Relaxed structures from a DFT study of an N vacancy near the interface of Si3N4 on Si(111)

They can include metastable forms and reference structures, such as a clean host or a free molecule. Learned potentials proposed many of the starting structures, and made any amorphous part.

A periodic cell (H25N82Si172, charge -1), relaxed in r2SCAN:
279
Lattice="11.5491 0 0 0 13.3358 0 -0.9832 0.6514 26.3475" pbc="T T T"
Si 1.597 3.251 0.485
Si 7.383 6.567 0.473
Si 11.154 6.752 0.473
Si 3.617 6.905 0.602
Si 5.292 3.607 0.695
Si 1.855 10.191 0.673
Si 5.739 10.226 0.725
Si -0.023 0.065 0.821
Si 3.682 0.157 0.819
Si 9.395 3.45 0.799
Si 9.356 10.223 0.918
Si 7.666 0.212 1.065
Si 1.636 5.626 1.127
Si 11.372 9.036 1.267
Si 7.506 8.865 1.408
Si 7.332 2.503 1.527
Si 3.734 9.087 1.46
Si 11.279 2.295 1.57
Si 3.528 2.362 1.57
Si 9.334 5.681 1.556
Si 5.446 5.752 1.556
Si 5.648 12.418 1.574
Si 1.817 12.325 1.69
Si 9.555 12.393 1.778
Si 1.692 5.67 3.626
Si 11.374 9.022 3.717
Si 3.69 9.045 3.821
Si 7.488 8.979 3.805
Si 11.317 2.347 3.908
Si 3.602 2.378 3.908
Si 7.454 2.426 3.883
Si 5.542 5.734 3.906
Si 9.38 5.712 3.897
Si 5.59 12.408 3.909
Si 1.786 12.342 4
Si 9.489 12.376 4.059
Si 1.734 7.888 4.515
Si 3.586 4.609 4.623
Si 11.339 4.591 4.596
Si 9.445 7.943 4.609
Si 7.501 11.237 4.629
Si 1.698 1.256 4.717
Si 5.551 1.298 4.687
Si 9.372 1.29 4.723
Si 7.459 4.615 4.699
Si 5.567 7.941 4.686
Si -0.148 11.207 4.695
Si 3.708 11.237 4.691
Si 1.725 7.896 6.912
Si 5.556 1.287 7.039
Si -0.232 4.589 6.976
Si 3.609 4.594 7.01
Si 7.472 4.606 7.043
Si 5.548 7.945 7.037
Si 9.411 7.93 6.974
Si -0.197 11.258 7.029
Si 3.671 11.251 7.01
Si 7.461 11.264 6.996
Si 1.7 1.276 7.065
Si 9.369 1.274 7.073
Si -0.206 6.807 7.736
Si 1.732 10.13 7.711
Si 9.394 10.157 7.726
Si 1.673 3.507 7.84
Si 5.555 3.506 7.849
Si 9.386 3.486 7.849
Si 3.628 6.8 7.796
Si 7.467 6.828 7.789
Si 5.559 10.163 7.844
Si -0.234 13.506 7.83
Si 3.642 13.474 7.782
Si 7.44 13.483 7.862
Si 1.712 10.164 10.033
Si 9.373 10.162 10.044
Si -0.216 6.804 10.088
Si 7.431 6.817 10.139
Si 3.648 13.463 10.12
Si 1.657 3.515 10.215
Si 5.581 3.501 10.236
Si 9.361 3.468 10.227
Si 3.637 6.776 10.163
Si 5.528 10.172 10.193
Si -0.24 13.542 10.2
Si 7.419 13.477 10.255
Si -0.229 9.061 10.715
Si 3.62 2.357 10.829
Si 3.576 9.013 10.841
Si 9.371 5.727 10.861
Si 7.47 9.047 10.86
Si 1.709 12.384 10.86
Si 9.388 12.355 10.879
Si 1.692 5.748 11.007
Si -0.267 2.434 11.106
Si 5.553 5.712 11.099
Si 5.487 12.358 11.113
Si 7.457 2.342 11.157
Si -0.276 9.074 13.003
Si 3.591 2.351 13.126
Si 9.346 5.805 13.179
Si 3.473 9.038 13.152
Si 7.395 9.073 13.173
Si 9.382 12.342 13.2
Si 1.669 12.444 13.197
Si 1.761 5.807 13.399
Si -0.3 2.573 13.536
Si 5.566 5.723 13.542
Si 7.461 2.306 13.635
Si 5.398 12.318 13.554
Si 9.361 8.046 13.876
Si -0.201 11.249 13.886
Si 1.65 1.354 14.015
Si 5.425 8.076 14.005
Si 7.449 11.246 14.022
Si 3.609 4.473 14.103
Si 1.522 8.061 14.087
Si -0.268 5.038 14.2
Si 3.381 11.12 14.166
Si 9.533 1.072 14.275
Si 5.294 1.212 14.333
Si 7.604 4.666 14.31
H 7.637 11.046 15.493
N 9.668 8.233 15.594
N 5.358 8.657 15.635
N 0.146 11.227 15.628
N 1.921 1.431 15.727
N 3.452 3.878 15.708
H 7.037 2.17 15.771
N -0.574 5.886 15.809
N 1.025 8.432 15.81
N 2.987 10.455 15.804
N 9.854 13.599 15.836
N 8.02 4.861 16.012
H 9.342 9.122 15.965
N 4.74 1.234 16.061
H 6.082 8.281 16.245
Si 3.296 2.231 16.318
Si -0.442 7.624 16.323
Si 1.322 10.109 16.332
H 1.515 0.741 16.364
H -0.375 3.209 16.613
Si 9.654 5.048 16.605
Si 4.281 9.564 16.619
Si -0.585 12.411 16.651
N 7.094 2.29 16.782
N 10.196 3.416 16.779
Si 7.021 3.984 17.226
N 7.035 13.039 17.232
Si 8.763 13.384 17.172
Si 3.927 4.394 17.307
Si 5.911 1.169 17.364
N 5.54 4.645 17.49
H 3.115 7.671 17.495
H 8.159 7.906 17.518
N 5.206 10.57 17.649
N 9.662 11.935 17.646
H 3.51 12.423 17.561
H 1.86 5.356 17.707
N 0.646 13.055 17.735
N 3.595 8.52 17.779
N 3.198 2.845 17.904
N 0.991 10.4 18.035
Si 6.598 11.519 17.989
N 2.79 5.477 18.092
N 9.529 5.842 18.13
N 10.817 8.166 18.054
H 0.316 0.568 18.189
Si 9.581 2.776 18.234
N 9.383 1.092 18.391
Si 9.233 7.464 18.397
N 7.842 10.385 18.496
N 3.217 12.159 18.497
N 8.103 3.665 18.591
Si 1.556 11.939 18.719
H 10.059 5.409 18.879
N 5.091 1.432 19.005
H 0.117 3.611 19.074
Si 0.075 9.34 19.052
Si 9.236 11.238 19.117
Si 4.447 11.146 19.164
N 6.056 8.161 19.309
Si 4.345 8.368 19.297
N -0.665 3.046 19.375
N 5.877 12.073 19.433
H 7.328 1.116 19.468
Si 3.701 2.541 19.475
Si 7.286 9.293 19.639
Si 2.958 5.529 19.81
Si 8.677 0.714 19.9
H 1.635 1.56 20.008
N 8.405 7.812 19.979
N 10.342 10.189 19.989
Si 7.69 4.263 20.103
N 3.584 7.103 20.119
Si 5.564 13.575 20.138
N 6.496 5.481 20.247
N 3.992 4.146 20.277
N 4.089 9.81 20.263
N 8.599 12.374 20.275
Si 6.724 7.076 20.435
N 1.147 8.968 20.383
N 2.382 1.988 20.548
N 1.534 11.971 20.453
N 1.462 5.992 20.746
H 8.997 7.927 20.812
Si 10.267 3.278 20.924
N 9.166 4.636 20.889
Si 2.12 7.622 20.905
N 9.123 1.915 21.085
N 6.674 3.281 21.115
Si 5.429 4.461 21.203
N 7.174 9.994 21.172
N 4.408 12.928 21.264
Si 1.36 10.489 21.374
N 6.6 0.665 21.492
Si 7.76 11.59 21.685
Si 2.812 12.483 21.655
Si 10.227 10.142 21.769
Si 7.539 2.044 21.855
N -0.037 3.813 22.066
N 6.291 7.474 22.052
Si 3.751 9.623 22.054
Si 0.586 5.434 22.151
Si 2.07 1.896 22.287
N 2.73 8.212 22.409
N 2.729 10.908 22.352
Si 9.252 5.142 22.51
Si 6.562 9.059 22.508
N 0.154 10.485 22.517
Si 5.556 13.173 22.546
N 10.643 6.193 22.625
N 9.135 11.21 22.564
N 9.623 8.75 22.716
N 2.562 13.648 22.823
N 5.152 5.038 22.851
N 6.583 11.932 22.99
N 5.063 9.643 23.084
N 0.609 1.685 23.238
N 7.974 5.962 23.221
N 3.333 2.708 23.253
Si 6.308 6.276 23.347
N 1.684 5.825 23.443
N 7.78 2.17 23.521
Si 10.479 7.552 23.646
Si -0.291 3.059 23.702
Si 1.983 7.51 23.819
Si 8.927 9.972 23.77
N 5.119 0.67 23.956
Si 3.468 1.103 24.034
Si 9.001 3.36 24.032
Si 4.338 3.922 23.989
N 7.302 9.574 24.034
N 0.44 8.252 24.122
Si 5.978 10.72 24.071
Si 0.223 9.997 24.181
H 1.581 5.241 24.273
Si 6.451 1.676 24.516
N 5.576 3.066 24.875
Si 8.249 6.054 24.916
N 10.196 10.257 24.883
Si 0.809 1.368 24.961
H 3.894 8.041 25.004
H 2.068 11.242 24.973
N 6.585 6.649 25.117
N 9.614 7.123 25.136
N 0.608 3.258 25.198
H 6.206 3.784 25.229
N 2.974 7.661 25.211
H 10.183 11.222 25.212
H 3.473 5.688 25.329
N 1.196 10.835 25.283
H 5.106 12.338 25.3
N 2.473 0.938 25.425
N 8.516 4.377 25.397
N 3.839 4.745 25.401
N 5.123 11.323 25.396
H 8.086 13.761 25.529
N -0.515 13.924 25.567
N 7.203 0.86 25.764
H 8.143 11.259 25.84

A periodic cell (H25N82Si172, charge +1), relaxed in r2SCAN:
279
Lattice="11.5491 0 0 0 13.3358 0 -0.9832 0.6514 26.3475" pbc="T T T"
Si 7.54 6.458 0.395
Si 11.233 6.685 0.438
Si 1.609 3.365 0.476
Si 3.689 6.911 0.596
Si 5.316 3.6 0.689
Si 1.858 10.191 0.672
Si 5.74 10.208 0.741
Si 3.558 0.185 0.792
Si 11.299 0.254 0.772
Si 9.433 3.392 0.838
Si 9.372 10.228 0.928
Si 7.56 0.191 1.118
Si 1.706 5.67 1.18
Si 11.381 9.002 1.253
Si 7.532 8.828 1.362
Si 7.336 2.494 1.528
Si 9.418 5.638 1.539
Si 5.537 5.753 1.509
Si 3.74 9.091 1.47
Si 1.651 12.382 1.535
Si 3.516 2.389 1.551
Si 5.536 12.411 1.563
Si 11.341 2.383 1.694
Si 9.476 12.405 1.81
Si 1.711 5.687 3.665
Si 11.364 9.01 3.711
Si 7.489 8.973 3.774
Si 3.675 9.051 3.826
Si 3.585 2.392 3.899
Si 7.439 2.43 3.888
Si 5.567 5.744 3.876
Si 9.401 5.706 3.888
Si 1.679 12.388 3.894
Si 5.529 12.414 3.9
Si 11.325 2.384 4.006
Si 9.456 12.385 4.089
Si 1.726 7.902 4.534
Si 3.609 4.621 4.619
Si 11.351 4.627 4.644
Si 9.435 7.939 4.601
Si 7.456 11.237 4.605
Si 3.617 11.266 4.632
Si 1.695 1.262 4.735
Si 5.528 1.302 4.68
Si 9.356 1.304 4.74
Si 7.469 4.623 4.694
Si 5.566 7.948 4.671
Si 11.364 11.203 4.687
Si 1.711 7.903 6.929
Si 5.534 1.288 7.037
Si -0.238 4.604 7.012
Si 3.61 4.596 7.009
Si 7.467 4.61 7.043
Si 5.538 7.946 7.026
Si 9.398 7.929 6.97
Si -0.218 11.26 7.026
Si 3.614 11.263 6.976
Si 7.431 11.263 6.98
Si 1.691 1.269 7.082
Si 9.351 1.281 7.09
Si 1.7 10.133 7.729
Si 9.369 10.159 7.714
Si 1.671 3.507 7.841
Si 5.549 3.506 7.848
Si -0.22 6.82 7.756
Si 3.619 6.802 7.793
Si 7.457 6.832 7.789
Si 5.519 10.171 7.813
Si -0.252 13.505 7.834
Si 3.627 13.469 7.79
Si 9.375 3.495 7.864
Si 7.418 13.48 7.856
Si 9.352 10.159 10.04
Si -0.233 6.807 10.106
Si 7.42 6.817 10.141
Si 1.678 10.16 10.057
Si 3.629 13.454 10.128
Si 1.644 3.509 10.219
Si 5.567 3.495 10.236
Si 9.345 3.471 10.243
Si 3.623 6.772 10.161
Si 5.502 10.168 10.18
Si -0.26 13.537 10.207
Si 7.397 13.471 10.253
Si -0.265 9.055 10.75
Si 3.604 2.35 10.828
Si 3.553 9.008 10.835
Si 9.357 5.733 10.88
Si 7.453 9.046 10.861
Si 9.366 12.35 10.879
Si 1.686 12.382 10.874
Si 1.679 5.743 11.007
Si -0.284 2.429 11.11
Si 5.542 5.708 11.09
Si 5.468 12.35 11.111
Si 7.441 2.334 11.155
Si -0.313 9.052 13.048
Si 3.569 2.342 13.125
Si 3.451 9.019 13.147
Si 9.341 5.806 13.203
Si 7.396 9.06 13.187
Si 9.358 12.324 13.204
Si 1.643 12.438 13.213
Si 1.75 5.792 13.399
Si -0.323 2.554 13.544
Si 5.563 5.713 13.528
Si 7.445 2.289 13.631
Si 5.376 12.306 13.553
Si -0.226 11.234 13.894
Si 1.629 1.351 14.03
Si 9.34 8.026 13.983
Si 5.417 8.063 13.979
Si 7.423 11.234 14.031
Si 3.607 4.469 14.088
Si 1.503 8.04 14.096
Si -0.273 5.015 14.21
Si 3.358 11.104 14.154
Si 9.509 1.046 14.285
Si 5.272 1.203 14.325
Si 7.6 4.651 14.303
H 7.601 11.039 15.51
N 5.36 8.653 15.612
N 0.11 11.196 15.643
N 1.892 1.458 15.747
H 7.015 2.195 15.749
N 3.474 3.885 15.702
N 9.628 8.166 15.731
N -0.565 5.854 15.834
N 1.01 8.405 15.833
N 2.963 10.428 15.805
N 9.821 13.554 15.853
N 8.021 4.855 16.006
N 4.711 1.231 16.06
H 9.309 9.055 16.11
H 6.103 8.297 16.212
Si 3.281 2.247 16.317
Si 1.295 10.086 16.328
H 1.458 0.79 16.387
Si -0.429 7.568 16.385
H -0.392 3.182 16.599
Si 9.649 5.03 16.606
Si 4.276 9.551 16.577
Si 10.903 12.355 16.667
N 7.068 2.316 16.761
N 10.18 3.388 16.782
Si 7.026 3.996 17.218
N 7.007 13.086 17.193
Si 8.739 13.353 17.18
Si 5.89 1.207 17.342
Si 3.961 4.409 17.285
N 5.562 4.68 17.519
H 3.185 7.645 17.506
H 3.408 12.448 17.464
N 5.187 10.617 17.585
H 1.909 5.397 17.731
N 9.583 11.864 17.671
N 3.675 8.495 17.786
N 0.556 13.044 17.755
N 3.218 2.871 17.905
Si 6.583 11.584 17.902
N 0.981 10.398 18.039
N 2.855 5.515 18.079
N 9.519 5.799 18.147
H 8.336 8.17 18.111
H 0.208 0.551 18.205
Si 9.578 2.727 18.226
N -0.584 8.039 18.168
N 9.358 1.048 18.408
N 3.156 12.21 18.422
N 8.098 3.618 18.59
N 7.672 10.425 18.594
Si 9.413 7.377 18.668
Si 1.502 11.955 18.703
H 9.817 5.209 18.916
N 5.112 1.448 19.014
H 0.094 3.588 19.034
Si 4.401 11.229 19.037
Si 0.121 9.321 19.074
Si 9.145 11.156 19.154
Si 4.476 8.279 19.257
N -0.638 2.97 19.359
N 6.203 8.152 19.397
N 5.847 12.097 19.395
H 7.323 1.051 19.514
Si 3.731 2.557 19.465
Si 3.054 5.536 19.785
Si 6.563 9.791 19.765
Si 8.694 0.679 19.933
H 1.601 1.71 19.965
N 10.316 10.116 20.016
Si 7.702 4.202 20.105
N 3.699 7.1 20.139
N 4.433 9.838 20.186
Si 5.615 13.614 20.16
N 4.051 4.146 20.287
N 6.562 5.479 20.292
N 8.6 12.344 20.341
N 1.264 9.008 20.371
N 1.559 11.972 20.438
N 2.394 2.009 20.528
Si 6.888 7.077 20.504
N 8.734 7.226 20.466
N 1.559 6.032 20.662
N 9.223 4.589 20.823
Si 10.299 3.271 20.904
Si 2.216 7.643 20.872
H 8.924 8.117 20.944
N 9.162 1.9 21.1
N 6.741 3.262 21.195
Si 5.487 4.451 21.221
N 7.236 9.985 21.286
N 4.426 12.969 21.269
Si 1.408 10.493 21.365
N 6.614 0.676 21.552
Si 2.826 12.517 21.62
Si 9.261 5.966 21.765
Si 10.244 10.152 21.807
Si 7.806 11.615 21.786
Si 7.621 2.021 21.943
N 0.015 3.947 21.955
Si 0.66 5.535 22.031
Si 3.839 9.611 22.097
N 6.498 7.42 22.161
Si 2.082 1.931 22.251
N -0.766 6.46 22.333
N 2.818 10.906 22.276
N 2.813 8.217 22.391
N 0.199 10.493 22.51
Si 6.661 9.01 22.629
N 9.182 11.234 22.647
Si 5.539 13.181 22.58
N 9.647 8.78 22.817
N 2.489 13.657 22.799
N 5.243 5.016 22.861
N 8.223 5.682 23.098
N 5.135 9.598 23.129
N 6.587 11.953 23.05
N 0.585 1.846 23.186
N 3.348 2.702 23.25
Si 6.537 6.124 23.345
N 1.67 5.878 23.396
Si -0.258 3.306 23.538
N 7.911 1.941 23.622
Si 10.606 7.573 23.639
Si 2.054 7.531 23.812
Si 8.975 10.007 23.861
N 5.036 0.627 24.012
Si 3.373 1.097 24.042
Si 4.407 3.895 23.974
N 0.535 8.302 24.133
N 7.351 9.599 24.135
Si 6.001 10.724 24.121
H 1.65 5.225 24.177
Si 0.289 10.031 24.185
Si 6.448 1.588 24.543
Si 9.312 2.603 24.513
N 5.672 3.042 24.805
Si 8.547 5.717 24.798
Si 0.665 1.664 24.91
N 10.275 10.259 24.929
H 3.995 7.943 24.995
H 2.153 11.234 25.022
N 0.592 3.48 25.117
H 6.327 3.747 25.141
N 6.889 6.398 25.08
N 9.837 6.884 25.069
N 3.045 7.646 25.198
H 3.512 5.646 25.305
N 1.23 10.907 25.277
H 10.246 11.184 25.345
H 5.01 12.319 25.284
N 2.245 1.006 25.394
N 10.453 1.342 25.386
N 8.733 4.065 25.419
N 3.895 4.709 25.38
N 5.087 11.308 25.405
H 7.757 13.364 25.561
N 7.153 0.795 25.831
H 8.203 11.297 25.84

A periodic cell (H25N82Si172, net moment 1 μB), relaxed in r2SCAN:
279
Lattice="11.5491 0 0 0 13.3358 0 -0.9832 0.6514 26.3475" pbc="T T T"
Si 7.528 6.464 0.408
Si 11.225 6.699 0.462
Si 1.572 3.373 0.568
Si 3.668 6.919 0.618
Si 5.297 3.612 0.709
Si 1.834 10.198 0.689
Si 5.704 10.189 0.711
Si 3.548 0.197 0.808
Si 11.307 0.236 0.799
Si 9.341 10.232 0.939
Si 9.411 3.357 0.956
Si 7.553 0.19 1.141
Si 1.69 5.682 1.218
Si 11.357 9.014 1.266
Si 7.508 8.829 1.358
Si 5.525 5.763 1.518
Si 3.716 9.095 1.485
Si 5.531 12.4 1.541
Si 3.506 2.395 1.581
Si 7.302 2.485 1.579
Si 9.406 5.641 1.559
Si 1.656 12.382 1.564
Si 11.332 2.354 1.764
Si 9.473 12.403 1.825
Si 1.706 5.688 3.688
Si 11.355 9.01 3.719
Si 7.477 8.971 3.773
Si 3.666 9.053 3.838
Si 3.587 2.394 3.925
Si 7.427 2.422 3.926
Si 5.564 5.748 3.885
Si 9.4 5.704 3.907
Si 1.681 12.39 3.917
Si 5.527 12.408 3.886
Si 11.328 2.367 4.064
Si 9.454 12.38 4.102
Si 1.721 7.903 4.54
Si 3.614 4.625 4.627
Si 9.43 7.941 4.6
Si 7.454 11.231 4.597
Si 3.623 11.266 4.63
Si 5.525 1.287 4.694
Si 7.466 4.622 4.7
Si 11.353 4.62 4.655
Si 5.561 7.95 4.671
Si 11.367 11.201 4.691
Si 1.708 1.256 4.761
Si 9.352 1.293 4.76
Si 1.718 7.906 6.93
Si 5.542 1.286 7.048
Si -0.229 4.605 7.019
Si 3.622 4.6 7.014
Si 7.474 4.613 7.045
Si 9.402 7.933 6.97
Si 5.544 7.95 7.025
Si -0.207 11.262 7.029
Si 3.627 11.271 6.969
Si 7.438 11.265 6.973
Si 1.707 1.27 7.102
Si 9.357 1.275 7.103
Si -0.211 6.824 7.747
Si 1.719 10.138 7.714
Si 9.378 10.163 7.706
Si 1.685 3.511 7.842
Si 5.561 3.508 7.846
Si 3.629 6.806 7.789
Si 7.463 6.835 7.782
Si 5.528 10.175 7.803
Si -0.238 13.505 7.835
Si 3.642 13.468 7.798
Si 9.385 3.493 7.856
Si 7.427 13.475 7.859
Si 1.708 10.172 10.038
Si 9.368 10.167 10.03
Si -0.215 6.814 10.094
Si 7.431 6.824 10.132
Si 3.65 13.458 10.133
Si 1.665 3.516 10.217
Si 5.586 3.503 10.233
Si 9.361 3.47 10.23
Si 3.642 6.781 10.157
Si 5.515 10.18 10.165
Si -0.239 13.541 10.206
Si 7.413 13.47 10.252
Si -0.234 9.07 10.711
Si 3.627 2.355 10.822
Si 9.373 5.732 10.848
Si 3.575 9.017 10.834
Si 7.462 9.056 10.836
Si 1.709 12.386 10.87
Si 9.388 12.356 10.873
Si 1.699 5.752 10.995
Si 7.459 2.336 11.143
Si -0.263 2.436 11.099
Si 5.559 5.716 11.091
Si 5.489 12.352 11.113
Si -0.271 9.075 13
Si 3.595 2.348 13.119
Si 3.481 9.042 13.149
Si 9.359 5.803 13.164
Si 7.401 9.078 13.155
Si 9.386 12.335 13.196
Si 1.675 12.441 13.208
Si 1.777 5.808 13.385
Si -0.299 2.565 13.53
Si 5.58 5.73 13.534
Si 7.463 2.295 13.613
Si 5.404 12.31 13.556
Si 9.365 8.041 13.865
Si -0.197 11.247 13.89
Si 1.654 1.355 14.014
Si 5.437 8.087 14.001
Si 7.456 11.243 14.026
Si 3.626 4.475 14.085
Si 1.533 8.06 14.076
Si -0.251 5.033 14.179
Si 3.388 11.118 14.175
Si 9.531 1.063 14.273
Si 5.296 1.207 14.324
Si 7.619 4.65 14.275
H 7.647 11.042 15.498
N 9.673 8.222 15.593
N 5.385 8.694 15.631
N 0.141 11.22 15.641
N 1.916 1.448 15.733
N 3.475 3.882 15.697
H 7.065 2.098 15.751
N -0.555 5.881 15.801
N 1.038 8.43 15.811
N 2.995 10.454 15.827
H 9.378 9.132 15.941
N 9.843 13.598 15.854
N 8.055 4.813 15.982
N 4.741 1.232 16.066
H 6.148 8.363 16.219
Si 3.301 2.238 16.309
Si -0.427 7.62 16.304
Si 1.325 10.107 16.336
H 1.523 0.746 16.362
H -0.335 3.19 16.601
Si 9.677 5.035 16.581
Si 4.298 9.568 16.628
Si -0.595 12.405 16.657
N 7.129 2.237 16.761
N 10.254 3.42 16.826
Si 7.059 3.937 17.179
Si 8.752 13.378 17.184
Si 3.972 4.389 17.281
N 7.026 13.025 17.285
Si 5.911 1.156 17.359
N 5.587 4.597 17.488
H 3.194 7.638 17.509
H 8.133 7.937 17.51
H 3.5 12.425 17.574
H 1.939 5.418 17.701
N 5.208 10.572 17.687
N 9.654 11.928 17.666
N 0.636 13.05 17.747
N 3.652 8.499 17.795
N 3.211 2.862 17.899
N 0.992 10.397 18.049
Si 6.592 11.517 18.049
N 2.874 5.501 18.085
N 9.502 5.846 18.093
N 10.82 8.173 18.052
H 0.318 0.571 18.193
Si 9.611 2.744 18.236
Si 9.235 7.478 18.343
N 9.38 1.074 18.424
N 7.835 10.384 18.546
N 3.21 12.17 18.514
N 8.117 3.617 18.569
Si 1.547 11.938 18.724
H 10.061 5.443 18.837
N 5.096 1.44 19.02
H 0.101 3.626 19.132
Si 0.064 9.348 19.062
Si 9.232 11.243 19.141
Si 4.431 11.148 19.176
Si 4.396 8.37 19.315
N -0.62 2.98 19.428
N 6.096 8.145 19.418
H 7.305 1.129 19.525
Si 3.721 2.561 19.459
N 5.858 12.069 19.505
Si 7.328 9.281 19.694
Si 3.041 5.542 19.794
Si 8.653 0.702 19.916
H 1.612 1.636 20.01
Si 7.648 4.225 20.05
N 8.467 7.798 19.961
N 10.332 10.202 20.03
N 6.488 5.46 20.226
N 3.639 7.113 20.154
Si 5.542 13.593 20.173
N 4.029 4.148 20.297
N 4.092 9.809 20.271
N 8.568 12.372 20.299
N 1.149 8.975 20.39
N 2.365 2.072 20.538
Si 6.834 7.032 20.468
N 1.523 11.966 20.465
N 1.516 5.995 20.688
H 9.108 7.921 20.749
N 9.138 4.653 20.758
Si 10.157 3.259 20.886
Si 2.156 7.652 20.88
N 9.111 1.898 21.123
N 6.728 3.267 21.173
Si 5.466 4.439 21.223
N 7.242 9.946 21.24
N 4.339 13.014 21.291
Si 1.364 10.484 21.389
N 6.559 0.675 21.56
Si 7.709 11.592 21.708
Si 2.761 12.505 21.666
Si 10.192 10.219 21.821
Si 7.561 2.011 21.951
Si 3.776 9.615 22.045
Si 0.613 5.656 22.085
N -0.477 4.21 22.178
Si 9.567 5.399 22.177
N 6.702 7.328 22.172
Si 2.105 1.966 22.26
N -0.816 6.625 22.293
N 2.713 8.23 22.406
N 2.758 10.915 22.364
N 0.145 10.545 22.527
Si 6.686 8.964 22.584
N 9.097 11.314 22.621
Si 5.481 13.172 22.581
N 9.585 8.867 22.842
N 2.418 13.688 22.822
N 5.282 4.999 22.872
N 5.113 9.482 23.049
N 6.472 11.888 22.982
N 0.6 2.038 23.166
N 3.376 2.707 23.253
N 8.301 5.413 23.262
Si 6.632 6.039 23.367
N 1.593 5.915 23.458
N 7.867 1.922 23.631
Si -0.37 3.344 23.682
Si 10.519 7.665 23.657
Si 1.982 7.591 23.846
Si 8.905 10.104 23.86
N 5.005 0.602 24.036
Si 4.426 3.896 23.996
Si 3.352 1.103 24.056
N 7.302 9.601 24.116
Si 5.906 10.65 24.057
H 1.559 5.264 24.241
N 0.462 8.36 24.172
Si 0.229 10.095 24.201
Si 6.415 1.561 24.564
Si 9.252 2.537 24.593
N 5.655 3.021 24.846
Si 0.666 1.706 24.921
N 10.212 10.358 24.925
Si 8.55 5.65 24.964
H 3.944 7.962 24.994
H 2.137 11.2 25.039
N 6.907 6.368 25.099
N 9.824 6.871 25.089
N 0.538 3.512 25.197
H 6.314 3.704 25.213
N 2.995 7.673 25.215
H 4.908 12.247 25.218
H 3.505 5.652 25.305
N 1.191 10.946 25.295
N 4.992 11.238 25.347
N 2.224 1.044 25.402
N 10.463 1.304 25.397
N 3.894 4.719 25.386
H 10.196 11.266 25.374
N 8.716 3.987 25.546
H 7.721 13.334 25.583
N 7.16 0.8 25.849
H 8.14 11.306 25.854
